Relaxed structures: P213 CoSi(110) on R-3m KTbS2(10-14)

4 cells of CoSi(110) on 3 of KTbS2(10-14), with [001] along [20-2-1]; the film is strained by −1.2% and −2.1% in the plane and +1.5% along its normal. The learned potential PET-MAD placed the film on the substrate, for up to three pairs of terminations. DFT then relaxed up to 6 Å on each side of the interface, with the rest of the substrate held and the rest of the film rigid, and the same atoms of each slab alone.

The interface (64 Co, 21 K, 42 S, 64 Si and 21 Tb atoms), relaxed in r2SCAN+rVV10:
212
Lattice="0 8.6423 0 -12.1148 0 0 0 0 46.08" pbc="T T F"
S -10.093 8.427 7.046
S -6.055 8.427 7.046
S -2.017 8.427 7.046
K -12.109 5.933 7.052
K -8.071 5.933 7.052
K -4.033 5.933 7.052
Tb -8.077 1.52 7.427
Tb -4.038 1.52 7.427
Tb 0 1.52 7.427
S -10.094 3.438 7.396
S -6.056 3.438 7.396
S -2.018 3.438 7.396
S -8.076 1.644 10.07
S -4.038 1.644 10.07
S 0 1.644 10.07
Tb -10.096 3.558 10.143
Tb -6.058 3.558 10.143
Tb -2.02 3.558 10.143
K -10.094 7.818 10.144
K -6.056 7.818 10.144
K -2.018 7.818 10.144
S -8.077 5.407 10.323
S -4.039 5.407 10.323
S -0.001 5.407 10.323
S -10.096 3.533 12.918
S -6.057 3.533 12.918
S -2.019 3.533 12.918
K -8.076 1.095 13.095
K -4.038 1.095 13.095
K 0 1.095 13.095
Tb -8.076 5.416 13.095
Tb -4.038 5.416 13.095
Tb 0 5.416 13.095
S -10.096 7.299 13.273
S -6.057 7.299 13.273
S -2.019 7.299 13.273
S -8.076 5.42 15.862
S -4.038 5.42 15.862
S 0 5.42 15.862
K -10.096 2.982 16.04
K -6.057 2.982 16.04
K -2.019 2.982 16.04
Tb -10.096 7.303 16.04
Tb -6.057 7.303 16.04
Tb -2.019 7.303 16.04
S -8.076 0.543 16.218
S -4.038 0.543 16.218
S 0 0.543 16.218
S -10.096 7.307 18.807
S -6.057 7.307 18.807
S -2.019 7.307 18.807
Tb -8.076 0.547 18.985
Tb -4.038 0.547 18.985
Tb 0 0.547 18.985
K -8.076 4.868 18.985
K -4.038 4.868 18.985
K 0 4.868 18.985
S -10.096 2.43 19.162
S -6.057 2.43 19.162
S -2.019 2.43 19.162
S -8.087 0.544 21.702
S -4.051 0.524 21.742
S -0.021 0.535 21.744
Tb -10.119 2.436 21.91
Tb -6.043 2.444 21.91
Tb -2.059 2.425 21.915
K -10.108 6.725 21.908
K -6.041 6.718 21.942
K -2.054 6.738 21.864
S -8.078 4.294 22.102
S -0.048 4.307 22.229
S -4.047 4.282 22.257
S -6.044 2.322 24.638
S -10.173 2.368 24.61
K -8.048 8.536 24.627
S -2.088 2.286 24.679
S -2.14 6.093 24.838
Tb -8.073 4.111 24.895
K -12.085 8.63 24.905
Tb -0.032 4.239 25.034
S -10.008 6.089 25.004
K -4.146 8.554 24.981
S -6.082 6.133 25.101
Tb -4.101 4.144 25.211
Si -2.485 1.831 27.053
Si -8.926 6.158 27.063
Si -2.491 6.177 27.056
Si -8.738 1.812 27.154
Si -6.267 6.945 27.328
Si -6.285 2.7 27.532
Si -0.174 2.716 27.718
Co -8.146 3.974 27.702
Co -2.027 3.989 27.733
Si -0.188 7.053 27.747
Co -8.12 8.246 27.727
Co -2.033 8.318 27.759
Co -5.833 0.609 28.273
Co -11.841 4.934 28.348
Co -5.814 4.922 28.289
Co -11.838 0.606 28.385
Co -4.175 2.732 28.363
Co -4.192 7.034 28.399
Co -10.236 2.739 28.598
Co -10.252 7.067 28.611
Si -3.722 0.515 29.025
Si -3.708 4.835 29.029
Si -9.725 0.521 29.144
Si -9.735 4.84 29.147
Co -7.888 6.135 29.208
Co -7.881 1.827 29.282
Co -1.84 1.826 29.276
Co -1.841 6.144 29.265
Si -7.236 4.025 29.796
Si -1.189 4.032 29.834
Si -7.234 8.329 29.787
Si -1.196 8.357 29.847
Si -5.7 1.865 30.129
Si -5.706 6.187 30.125
Si -11.767 1.873 30.207
Si -11.773 6.19 30.207
Si -3.271 2.692 30.742
Co -5.075 3.973 30.749
Si -3.275 7.011 30.738
Co -5.08 8.297 30.737
Si -9.317 2.692 30.785
Co -11.15 3.993 30.795
Si -9.309 7.006 30.772
Co -11.144 8.307 30.804
Co -8.754 0.579 31.44
Co -2.714 0.586 31.432
Co -8.756 4.902 31.431
Co -2.714 4.909 31.428
Co -7.22 2.726 31.696
Co -1.184 2.724 31.712
Co -7.221 7.044 31.689
Co -1.185 7.043 31.713
Si -6.669 0.513 32.326
Si -0.626 0.52 32.345
Co -10.904 1.825 32.334
Co -4.848 1.819 32.301
Si -6.668 4.837 32.33
Si -0.627 4.841 32.344
Co -10.905 6.145 32.336
Co -4.849 6.147 32.301
Si -10.27 4.022 32.936
Si -4.212 4.022 32.936
Si -10.27 8.343 32.936
Si -4.212 8.343 32.936
Si -8.752 1.865 33.33
Si -2.694 1.865 33.33
Si -8.752 6.186 33.33
Si -2.694 6.186 33.33
Si -6.292 2.679 33.904
Si -0.234 2.679 33.904
Co -8.12 3.985 33.907
Co -2.062 3.985 33.907
Si -6.292 7.001 33.904
Si -0.234 7.001 33.904
Co -8.12 8.307 33.907
Co -2.062 8.307 33.907
Co -11.788 0.568 34.547
Co -5.731 0.568 34.547
Co -11.788 4.889 34.547
Co -5.731 4.889 34.547
Co -10.26 2.737 34.802
Co -4.203 2.737 34.802
Co -10.26 7.058 34.802
Co -4.203 7.058 34.802
Co -7.88 1.826 35.448
Co -1.822 1.826 35.448
Co -7.88 6.147 35.448
Co -1.822 6.147 35.448
Si -9.688 0.524 35.48
Si -3.631 0.524 35.48
Si -9.688 4.845 35.48
Si -3.631 4.845 35.48
Si -7.265 4.03 36.059
Si -1.207 4.03 36.059
Si -7.265 8.351 36.059
Si -1.207 8.351 36.059
Si -11.771 1.866 36.423
Si -5.714 1.866 36.423
Si -11.771 6.187 36.423
Si -5.714 6.187 36.423
Co -11.136 3.984 36.946
Co -5.079 3.984 36.946
Co -11.136 8.305 36.946
Co -5.079 8.305 36.946
Si -9.284 2.674 37.162
Si -3.226 2.674 37.162
Si -9.284 6.995 37.162
Si -3.226 6.995 37.162
Co -8.777 0.556 37.684
Co -2.719 0.556 37.684
Co -8.777 4.877 37.684
Co -2.719 4.877 37.684
Co -7.171 2.752 37.875
Co -1.113 2.752 37.875
Co -7.171 7.073 37.875
Co -1.113 7.073 37.875
Co -10.914 1.801 38.517
Co -4.856 1.801 38.517
Co -10.914 6.122 38.517
Co -4.856 6.122 38.517
Si -6.706 0.553 38.562
Si -0.648 0.553 38.562
Si -6.706 4.874 38.562
Si -0.648 4.874 38.562
Si -10.382 3.978 39.099
Si -4.325 3.978 39.099
Si -10.382 8.299 39.099
Si -4.325 8.299 39.099

The strained slab of P213 CoSi(110) alone (64 Co and 64 Si atoms), relaxed in r2SCAN+rVV10:
128
Lattice="0 8.6423 0 -12.1148 0 0 0 0 25.6" pbc="T T F"
Si -8.657 1.809 6.77
Si -2.6 1.809 6.77
Si -8.657 6.13 6.77
Si -2.6 6.13 6.77
Si -6.265 2.718 7.297
Si -0.208 2.718 7.297
Si -6.265 7.039 7.297
Si -0.208 7.039 7.297
Co -8.127 3.955 7.38
Co -2.07 3.955 7.38
Co -8.127 8.276 7.38
Co -2.07 8.276 7.38
Co -11.872 0.605 8.012
Co -5.815 0.605 8.012
Co -11.872 4.926 8.012
Co -5.815 4.926 8.012
Co -10.257 2.721 8.194
Co -4.2 2.721 8.194
Co -10.257 7.042 8.194
Co -4.2 7.042 8.194
Si -9.76 0.506 8.762
Si -3.703 0.506 8.762
Si -9.76 4.828 8.762
Si -3.703 4.828 8.762
Co -7.907 1.82 8.934
Co -1.849 1.82 8.934
Co -7.907 6.142 8.934
Co -1.849 6.142 8.934
Si -7.264 4.019 9.476
Si -1.207 4.019 9.476
Si -7.264 8.34 9.476
Si -1.207 8.34 9.476
Si -11.778 1.868 9.845
Si -5.721 1.868 9.845
Si -11.778 6.189 9.845
Si -5.721 6.189 9.845
Si -9.345 2.687 10.429
Si -3.288 2.687 10.429
Si -9.345 7.008 10.429
Si -3.288 7.008 10.429
Co -11.164 3.982 10.459
Co -5.106 3.982 10.459
Co -11.164 8.304 10.459
Co -5.106 8.304 10.459
Co -8.783 0.579 11.099
Co -2.725 0.579 11.099
Co -8.783 4.9 11.099
Co -2.725 4.9 11.099
Co -7.249 2.724 11.371
Co -1.192 2.724 11.371
Co -7.249 7.045 11.371
Co -1.192 7.045 11.371
Si -6.696 0.517 12.01
Si -0.639 0.517 12.01
Co -10.924 1.823 11.993
Co -4.867 1.823 11.993
Si -6.696 4.838 12.01
Si -0.639 4.838 12.01
Co -10.924 6.144 11.993
Co -4.867 6.144 11.993
Si -10.289 4.022 12.608
Si -4.232 4.022 12.608
Si -10.289 8.343 12.608
Si -4.232 8.343 12.608
Si -8.771 1.864 13.002
Si -2.714 1.864 13.002
Si -8.771 6.185 13.002
Si -2.714 6.185 13.002
Si -6.311 2.679 13.576
Si -0.254 2.679 13.576
Co -8.139 3.985 13.579
Co -2.082 3.985 13.579
Si -6.311 7 13.576
Si -0.254 7 13.576
Co -8.139 8.306 13.579
Co -2.082 8.306 13.579
Co -11.808 0.568 14.219
Co -5.75 0.568 14.219
Co -11.808 4.889 14.219
Co -5.75 4.889 14.219
Co -10.28 2.736 14.474
Co -4.222 2.736 14.474
Co -10.28 7.058 14.474
Co -4.222 7.058 14.474
Co -7.899 1.825 15.12
Co -1.842 1.825 15.12
Co -7.899 6.146 15.12
Co -1.842 6.146 15.12
Si -9.708 0.524 15.152
Si -3.65 0.524 15.152
Si -9.708 4.845 15.152
Si -3.65 4.845 15.152
Si -7.284 4.029 15.731
Si -1.227 4.029 15.731
Si -7.284 8.35 15.731
Si -1.227 8.35 15.731
Si -11.79 1.865 16.095
Si -5.733 1.865 16.095
Si -11.79 6.187 16.095
Si -5.733 6.187 16.095
Co -11.155 3.984 16.618
Co -5.098 3.984 16.618
Co -11.155 8.305 16.618
Co -5.098 8.305 16.618
Si -9.303 2.674 16.834
Si -3.246 2.674 16.834
Si -9.303 6.995 16.834
Si -3.246 6.995 16.834
Co -8.796 0.555 17.356
Co -2.739 0.555 17.356
Co -8.796 4.876 17.356
Co -2.739 4.876 17.356
Co -7.19 2.752 17.547
Co -1.133 2.752 17.547
Co -7.19 7.073 17.547
Co -1.133 7.073 17.547
Si -6.725 0.552 18.234
Si -0.668 0.552 18.234
Co -10.933 1.801 18.189
Co -4.876 1.801 18.189
Si -6.725 4.873 18.234
Si -0.668 4.873 18.234
Co -10.933 6.122 18.189
Co -4.876 6.122 18.189
Si -10.402 3.978 18.771
Si -4.344 3.978 18.771
Si -10.402 8.299 18.771
Si -4.344 8.299 18.771
